Relaxed structures: Fm-3m Ag(110) on P63/mcm Hf5Al3N(0001)

10 cells of Ag(110) on 2 of Hf5Al3N(0001), with [001] along [11-20]; the film is strained by −1.6% and −3.6% in the plane and +2.9% along its normal. The learned potential PET-MAD placed the film on the substrate, for up to three pairs of terminations. DFT then relaxed up to 6 Å on each side of the interface, with the rest of the substrate held and the rest of the film rigid, and the same atoms of each slab alone.

The interface (Ag80Al30Hf50N10), relaxed in r2SCAN+rVV10:
170
Lattice="8.0311 0 0 0 13.9102 0 0 0 38.4" pbc="T T F"
Al 3.211 0.001 6.937
Al 7.227 6.956 6.937
Al 6.429 2.779 6.95
Al 2.414 4.176 6.955
Al 2.414 9.734 6.95
Al 6.43 11.131 6.955
Hf 6.202 0.002 7.232
Hf 0.917 1.587 7.233
Hf 4.933 5.372 7.233
Hf 2.186 6.957 7.232
Hf 4.933 8.542 7.233
Hf 0.918 12.328 7.233
Hf 4.018 2.315 8.194
Hf 0 4.641 8.195
Hf 0.002 9.27 8.194
Hf 4.015 11.596 8.195
N 4.016 6.954 8.45
N 0 13.909 8.45
Al 4.757 0.002 9.746
Al 1.638 2.838 9.739
Al 5.654 4.117 9.742
Al 0.741 6.957 9.746
Al 5.654 9.794 9.739
Al 1.639 11.072 9.742
Hf 1.824 0.001 9.876
Hf 7.122 1.579 9.88
Hf 3.106 5.377 9.878
Hf 5.839 6.956 9.876
Hf 3.106 8.534 9.88
Hf 7.121 12.332 9.878
N 0 0.001 11.25
Hf 4.016 2.321 11.2
Hf 0 4.636 11.199
N 4.016 6.956 11.25
Hf 0 9.276 11.2
Hf 4.015 11.591 11.199
Al 3.242 0 12.643
Hf 6.222 0 12.643
Hf 0.904 1.567 12.643
Al 6.41 2.807 12.643
Al 2.395 4.148 12.643
Hf 4.92 5.388 12.643
Hf 2.207 6.955 12.643
Al 7.257 6.955 12.643
Hf 4.92 8.522 12.643
Al 2.395 9.762 12.643
Al 6.41 11.103 12.643
Hf 0.904 12.344 12.643
N 0 0 14.05
Hf 4.016 2.318 14.05
Hf 0 4.637 14.05
N 4.016 6.955 14.05
Hf 0 9.273 14.05
Hf 4.016 11.592 14.05
Hf 1.808 0.009 15.43
Hf 3.112 5.385 15.45
Hf 5.823 6.946 15.432
Hf 3.115 8.522 15.438
Hf 7.132 12.342 15.437
Hf 7.13 1.571 15.451
Al 1.633 2.812 15.485
Al 5.646 4.147 15.471
Al 0.743 6.97 15.549
Al 5.644 9.754 15.457
Al 1.629 11.11 15.461
Al 4.76 13.895 15.545
N 8.017 0 16.734
N 4.002 6.957 16.734
Hf 4.05 2.375 16.951
Hf 0.01 4.579 16.952
Hf 8.029 9.405 16.987
Hf 4.024 11.461 16.986
Al 3.291 0.01 18.131
Al 7.307 6.944 18.138
Hf 6.221 0.021 18.214
Hf 2.207 6.933 18.22
Hf 4.921 8.519 18.189
Hf 0.907 12.347 18.183
Hf 0.898 1.534 18.259
Al 6.398 2.9 18.311
Al 2.38 4.055 18.283
Hf 4.912 5.418 18.255
Al 2.354 9.815 18.495
Al 6.369 11.051 18.508
N 4.013 7.022 19.273
N 8.026 13.839 19.272
Hf 4.107 2.171 19.905
Hf 0.104 4.782 19.91
Hf 7.986 9.051 19.865
Hf 3.965 11.814 19.865
Ag 2.896 4.942 20.638
Ag 6.897 1.982 20.653
Ag 5.871 7.313 20.804
Ag 1.845 13.532 20.809
Ag 6.042 13.27 21.142
Ag 1.643 2.436 21.158
Ag 5.666 4.498 21.154
Ag 1.997 7.546 21.156
Ag 5.932 10.335 21.198
Ag 1.934 10.495 21.199
Ag 3.898 0.667 22.457
Ag 7.891 6.251 22.481
Ag 3.962 9.001 22.579
Ag 7.985 11.823 22.577
Ag 7.954 9.008 22.725
Ag 3.943 11.821 22.727
Ag 8.007 0.694 22.786
Ag 3.827 3.39 22.776
Ag 7.837 3.53 22.783
Ag 3.992 6.225 22.781
Ag 5.88 2.043 24.119
Ag 1.866 4.875 24.115
Ag 1.933 7.627 24.118
Ag 5.956 7.643 24.129
Ag 1.938 10.403 24.149
Ag 5.954 10.425 24.149
Ag 1.947 13.189 24.122
Ag 5.951 13.201 24.116
Ag 1.921 2.056 24.198
Ag 5.93 4.862 24.205
Ag 3.934 0.663 25.595
Ag 7.934 0.671 25.64
Ag 3.918 3.467 25.638
Ag 7.936 3.45 25.638
Ag 3.916 6.247 25.641
Ag 7.949 6.254 25.595
Ag 3.938 9.023 25.6
Ag 7.954 9.021 25.625
Ag 3.939 11.807 25.625
Ag 7.956 11.807 25.598
Ag 1.923 2.068 27.101
Ag 5.938 2.068 27.101
Ag 1.923 4.85 27.101
Ag 5.938 4.85 27.101
Ag 1.923 7.632 27.101
Ag 5.938 7.632 27.101
Ag 1.923 10.415 27.101
Ag 5.938 10.415 27.101
Ag 1.923 13.196 27.101
Ag 5.938 13.196 27.101
Ag 3.929 0.68 28.572
Ag 7.944 0.68 28.572
Ag 3.929 3.462 28.572
Ag 7.944 3.462 28.572
Ag 3.929 6.244 28.572
Ag 7.944 6.244 28.572
Ag 3.929 9.027 28.572
Ag 7.944 9.027 28.572
Ag 3.929 11.809 28.572
Ag 7.944 11.809 28.572
Ag 1.919 2.067 30.094
Ag 5.935 2.067 30.094
Ag 1.919 4.849 30.094
Ag 5.935 4.849 30.094
Ag 1.919 7.631 30.094
Ag 5.935 7.631 30.094
Ag 1.919 10.413 30.094
Ag 5.935 10.413 30.094
Ag 1.919 13.195 30.094
Ag 5.935 13.195 30.094
Ag 3.925 0.676 31.487
Ag 7.94 0.676 31.487
Ag 3.925 3.458 31.487
Ag 7.94 3.458 31.487
Ag 3.925 6.24 31.487
Ag 7.94 6.24 31.487
Ag 3.925 9.022 31.487
Ag 7.94 9.022 31.487
Ag 3.925 11.804 31.487
Ag 7.94 11.804 31.487

The strained slab of Fm-3m Ag(110) alone (Ag80), relaxed in r2SCAN+rVV10:
80
Lattice="8.0311 0 0 0 13.9102 0 0 0 24" pbc="T T F"
Ag 1.934 2.065 6.855
Ag 5.949 2.065 6.856
Ag 1.934 4.847 6.855
Ag 5.95 4.847 6.855
Ag 1.932 7.629 6.855
Ag 5.951 7.629 6.855
Ag 1.933 10.411 6.855
Ag 5.95 10.411 6.855
Ag 1.935 13.193 6.855
Ag 5.948 13.193 6.855
Ag 3.942 0.674 8.256
Ag 7.957 0.674 8.254
Ag 3.942 3.456 8.255
Ag 7.957 3.456 8.255
Ag 3.942 6.238 8.253
Ag 7.958 6.238 8.255
Ag 3.942 9.02 8.253
Ag 7.958 9.02 8.257
Ag 3.941 11.802 8.255
Ag 7.958 11.802 8.254
Ag 1.934 2.065 9.776
Ag 5.951 2.066 9.777
Ag 1.935 4.848 9.776
Ag 5.95 4.848 9.776
Ag 1.936 7.63 9.777
Ag 5.949 7.63 9.776
Ag 1.935 10.412 9.777
Ag 5.95 10.412 9.776
Ag 1.934 13.193 9.776
Ag 5.951 13.194 9.776
Ag 3.943 0.674 11.236
Ag 7.958 0.674 11.236
Ag 3.942 3.456 11.236
Ag 7.958 3.457 11.236
Ag 3.943 6.238 11.236
Ag 7.958 6.239 11.236
Ag 3.943 9.021 11.236
Ag 7.958 9.02 11.236
Ag 3.943 11.803 11.236
Ag 7.958 11.802 11.236
Ag 1.935 2.065 12.746
Ag 5.951 2.065 12.746
Ag 1.935 4.847 12.746
Ag 5.951 4.847 12.746
Ag 1.935 7.629 12.746
Ag 5.951 7.629 12.746
Ag 1.935 10.411 12.746
Ag 5.951 10.411 12.746
Ag 1.935 13.193 12.746
Ag 5.951 13.193 12.746
Ag 3.941 0.677 14.217
Ag 7.957 0.677 14.217
Ag 3.941 3.459 14.217
Ag 7.957 3.459 14.217
Ag 3.941 6.241 14.217
Ag 7.957 6.241 14.217
Ag 3.941 9.023 14.217
Ag 7.957 9.023 14.217
Ag 3.941 11.805 14.217
Ag 7.957 11.805 14.217
Ag 1.932 2.064 15.739
Ag 5.947 2.064 15.739
Ag 1.932 4.846 15.739
Ag 5.947 4.846 15.739
Ag 1.932 7.628 15.739
Ag 5.947 7.628 15.739
Ag 1.932 10.41 15.739
Ag 5.947 10.41 15.739
Ag 1.932 13.192 15.739
Ag 5.947 13.192 15.739
Ag 3.937 0.672 17.133
Ag 7.953 0.672 17.133
Ag 3.937 3.455 17.133
Ag 7.953 3.455 17.133
Ag 3.937 6.237 17.133
Ag 7.953 6.237 17.133
Ag 3.937 9.019 17.133
Ag 7.953 9.019 17.133
Ag 3.937 11.801 17.133
Ag 7.953 11.801 17.133

The interface (Ag80Al30Hf50N10), relaxed in r2SCAN+rVV10:
170
Lattice="8.0311 0 0 0 13.9102 0 0 0 38.4" pbc="T T F"
Hf 4.02 2.319 6.755
Hf 8.023 4.636 6.755
Hf 0.004 9.274 6.755
Hf 4.007 11.592 6.755
N 4.013 6.953 7.171
N 8.028 13.908 7.171
Hf 0.888 1.531 8.197
Al 6.382 2.857 8.168
Al 2.364 4.09 8.152
Hf 4.905 5.415 8.194
Hf 2.243 6.953 8.191
Al 7.32 6.954 8.161
Hf 4.903 8.486 8.197
Al 2.367 9.812 8.168
Al 6.379 11.045 8.152
Hf 0.89 12.371 8.194
Al 3.304 13.909 8.161
Hf 6.258 13.908 8.191
Hf 4.014 2.318 9.528
Hf 0.005 4.636 9.527
Hf 8.03 9.273 9.528
Hf 4.021 11.591 9.527
N 4.015 6.952 9.722
N -0.001 13.908 9.722
Hf 1.821 0 11.01
Al 4.787 -0.001 10.963
Hf 7.123 1.574 11.012
Al 1.622 2.808 10.963
Al 5.639 4.143 10.961
Hf 3.108 5.379 11.011
Al 0.771 6.954 10.963
Hf 5.837 6.955 11.01
Hf 3.107 8.53 11.012
Al 5.637 9.763 10.963
Al 1.624 11.098 10.961
Hf 7.123 12.334 11.011
N 0 0 12.393
Hf 4.016 2.318 12.393
Hf 0 4.637 12.393
N 4.016 6.955 12.393
Hf 0 9.273 12.393
Hf 4.016 11.592 12.393
Al 3.242 0 13.8
Hf 6.222 0 13.8
Hf 0.904 1.567 13.8
Al 6.41 2.807 13.8
Al 2.395 4.148 13.8
Hf 4.92 5.388 13.8
Hf 2.207 6.955 13.8
Al 7.257 6.955 13.8
Hf 4.92 8.522 13.8
Al 2.395 9.762 13.8
Al 6.41 11.103 13.8
Hf 0.904 12.344 13.8
Hf 4.061 2.276 15.233
Hf 8.011 4.701 15.234
N 4.013 6.956 15.222
Hf 8.008 9.208 15.241
Hf 4.059 11.631 15.241
N 8.004 13.909 15.2
Hf 7.096 1.59 16.544
Al 1.606 2.805 16.481
Hf 3.103 5.348 16.533
Hf 5.851 6.955 16.514
Hf 3.102 8.558 16.539
Al 1.605 11.098 16.493
Hf 7.096 12.319 16.546
Hf 1.813 13.909 16.508
Al 5.669 4.126 16.651
Al 5.667 9.786 16.666
Al 4.723 -0.001 16.787
Al 0.753 6.953 16.76
N 3.995 6.95 18.034
N 7.987 13.908 17.971
Hf 3.879 2.522 18.153
Hf 0.153 4.504 18.181
Hf 0.151 9.392 18.2
Hf 3.869 11.39 18.181
Al 3.266 0.012 19.099
Hf 0.94 1.563 19.112
Hf 4.982 5.361 19.129
Al 7.284 6.943 19.145
Hf 4.982 8.544 19.131
Hf 0.943 12.337 19.113
Hf 6.199 0.005 19.241
Hf 2.213 6.935 19.242
Al 6.35 2.816 19.392
Al 6.35 11.102 19.382
Al 2.284 4.129 19.933
Al 2.277 9.736 19.953
Ag 4.131 2.626 21.04
Ag 0.063 5.409 21.072
Ag 0.091 8.355 21.114
Ag 4.176 11.1 21.078
Ag 7.931 2.724 21.444
Ag 7.962 11.04 21.407
Ag 0 13.846 21.443
Ag 3.995 13.807 21.465
Ag 3.795 5.524 21.581
Ag 3.793 8.227 21.569
Ag 6.094 6.875 22.488
Ag 2.01 1.33 22.789
Ag 5.957 1.319 22.837
Ag 5.92 4.126 22.774
Ag 5.951 9.619 22.776
Ag 2 12.415 22.803
Ag 5.988 12.428 22.838
Ag 1.904 4.061 22.865
Ag 1.757 6.869 22.9
Ag 1.915 9.685 22.88
Ag 3.963 2.72 24.281
Ag 7.955 2.683 24.332
Ag 7.874 5.461 24.281
Ag 7.882 8.274 24.289
Ag 3.978 11.024 24.275
Ag 7.961 11.055 24.332
Ag 3.965 13.824 24.328
Ag 8.001 13.828 24.335
Ag 3.966 5.503 24.358
Ag 3.973 8.238 24.351
Ag 1.964 1.312 25.774
Ag 5.956 1.304 25.78
Ag 1.932 4.096 25.771
Ag 5.951 4.077 25.792
Ag 1.905 6.869 25.769
Ag 5.965 6.869 25.777
Ag 1.939 9.642 25.773
Ag 5.953 9.66 25.793
Ag 1.965 12.425 25.775
Ag 5.959 12.434 25.781
Ag 3.953 2.696 27.266
Ag 7.968 2.696 27.266
Ag 3.953 5.478 27.266
Ag 7.968 5.478 27.266
Ag 3.953 8.26 27.266
Ag 7.968 8.26 27.266
Ag 3.953 11.042 27.266
Ag 7.968 11.042 27.266
Ag 3.953 13.824 27.266
Ag 7.968 13.824 27.266
Ag 1.943 1.308 28.737
Ag 5.959 1.308 28.737
Ag 1.943 4.09 28.737
Ag 5.959 4.09 28.737
Ag 1.943 6.872 28.737
Ag 5.959 6.872 28.737
Ag 1.943 9.654 28.737
Ag 5.959 9.654 28.737
Ag 1.943 12.436 28.737
Ag 5.959 12.436 28.737
Ag 3.949 2.695 30.259
Ag 7.965 2.695 30.259
Ag 3.949 5.476 30.259
Ag 7.965 5.476 30.259
Ag 3.949 8.258 30.259
Ag 7.965 8.258 30.259
Ag 3.949 11.041 30.259
Ag 7.965 11.041 30.259
Ag 3.949 13.823 30.259
Ag 7.965 13.823 30.259
Ag 1.939 1.303 31.652
Ag 5.955 1.303 31.652
Ag 1.939 4.085 31.652
Ag 5.955 4.085 31.652
Ag 1.939 6.867 31.652
Ag 5.955 6.867 31.652
Ag 1.939 9.649 31.652
Ag 5.955 9.649 31.652
Ag 1.939 12.431 31.652
Ag 5.955 12.431 31.652
